Relaxed surfaces of Zr9O2N4 (P-3c1)

Miller indices refer to the conventional cell with roughly a = 5.7 Å, c = 15.7 Å. A slab's termination, or an adsorbate's site, needn't be the most stable one. Unless it was free, the lattice is the bulk crystal's, which may come from another functional.

A (11-23) slab with OH added as an adsorbate (HN32O17Zr72), relaxed in r2SCAN with the first 63 atoms held:
122
Lattice="9.7836 0 0 4.8918 17.8175 0 0 0 24.8886" pbc="T T F"
O 9.782 4.577 6.506
N 6.47 16.441 6.671
N 8.091 10.422 6.901
O 4.879 0.936 7.326
Zr 9.721 2.673 7.267
N 3.276 6.834 7.305
Zr 8.145 8.449 7.301
N 11.421 12.8 7.278
O 4.883 12.969 7.331
Zr 6.518 14.538 7.323
N 8.127 1.055 7.374
Zr 6.521 2.441 7.435
Zr 3.244 2.547 7.449
N 6.513 6.927 7.367
Zr 4.843 8.366 7.388
Zr 11.54 8.47 7.431
Zr 12.955 14.341 7.433
Zr 9.862 14.425 7.418
Zr 4.857 17.314 7.648
Zr 1.636 5.306 7.69
Zr 4.88 5.341 7.69
Zr 8.16 5.333 7.663
Zr 3.213 11.237 7.702
Zr 9.859 11.293 7.683
Zr 6.448 11.351 7.65
Zr 8.143 17.189 7.713
Zr 11.413 17.188 7.722
N 1.62 3.201 8.645
N 8.157 15.099 8.636
O 4.876 3.299 8.727
O 9.805 9.15 8.689
N 3.272 9.253 8.758
N 11.403 15.205 8.759
Zr 1.618 1.216 9.723
Zr 6.58 7.14 9.745
Zr 9.756 7.098 9.747
Zr 8.099 13.108 9.737
Zr 4.885 1.173 9.77
Zr 8.14 1.212 9.759
Zr 3.267 7.109 9.756
N 6.555 11.408 9.839
Zr 4.913 13.087 9.78
Zr 11.446 13.084 9.761
N 8.142 5.477 9.898
O 9.739 11.525 9.917
O 4.89 17.374 9.888
N 1.616 5.609 9.971
N 8.108 17.499 9.978
Zr 9.817 3.97 10.114
Zr 4.903 9.895 10.146
Zr 9.735 15.853 10.148
Zr 6.541 3.929 10.214
Zr 3.208 3.974 10.162
Zr 8.167 9.857 10.177
Zr 11.406 9.889 10.173
Zr 6.561 15.817 10.177
Zr 13.028 15.811 10.22
N 6.515 1.822 11.164
O 9.772 1.953 11.217
O 4.904 7.806 11.172
N 8.161 7.938 11.225
N 13.047 13.725 11.169
N 6.52 13.851 11.22
Zr 1.682 5.785 12.224
Zr 8.132 5.827 12.175
Zr 9.832 11.721 12.24
Zr 6.544 11.762 12.167
Zr 13.009 11.763 12.211
Zr 8.144 17.674 12.224
Zr 11.4 17.722 12.214
Zr 4.86 5.791 12.275
Zr 4.872 17.685 12.262
N 3.269 4.15 12.416
N 11.463 10.08 12.415
N 6.532 4.284 12.489
O 4.89 10.204 12.505
O 9.832 16.049 12.471
Zr 1.621 2.64 12.638
Zr 8.097 2.619 12.643
Zr 4.915 2.664 12.629
Zr 6.538 8.544 12.628
Zr 9.791 8.585 12.618
Zr 4.872 14.487 12.615
Zr 8.126 14.491 12.62
Zr 11.461 14.458 12.637
N 12.993 16.166 12.557
Zr 3.274 8.539 12.664
N 8.168 12.37 13.619
N 1.624 0.49 13.666
O 4.87 0.606 13.699
O 9.798 6.456 13.659
N 3.271 6.559 13.743
N 11.403 12.483 13.752
Zr 6.513 4.425 14.725
Zr 9.79 4.42 14.698
Zr 3.261 4.466 14.696
Zr 4.944 10.266 14.737
Zr 8.157 10.39 14.666
Zr 11.42 10.391 14.674
Zr 6.573 16.335 14.734
Zr 9.711 16.29 14.708
Zr 13.155 16.251 14.743
Zr 3.16 1.32 14.939
Zr 11.431 7.212 14.94
Zr 6.606 13.215 14.941
N 8.179 2.826 15.031
Zr 8.155 7.317 14.952
N 6.549 8.702 15.018
Zr 9.697 13.154 14.968
Zr 6.508 1.332 15.075
Zr 9.838 1.38 15.058
N 1.612 2.914 15.068
Zr 4.951 7.091 15.122
O 9.798 8.824 15.061
Zr 13.023 13.064 15.074
O 4.899 14.56 15.066
N 8.135 14.792 15.1
N 11.495 17.173 15.456
N 3.326 11.148 15.686
O 4.901 5.188 15.882
O 4.886 17.203 16.132
H 4.976 17.102 17.084
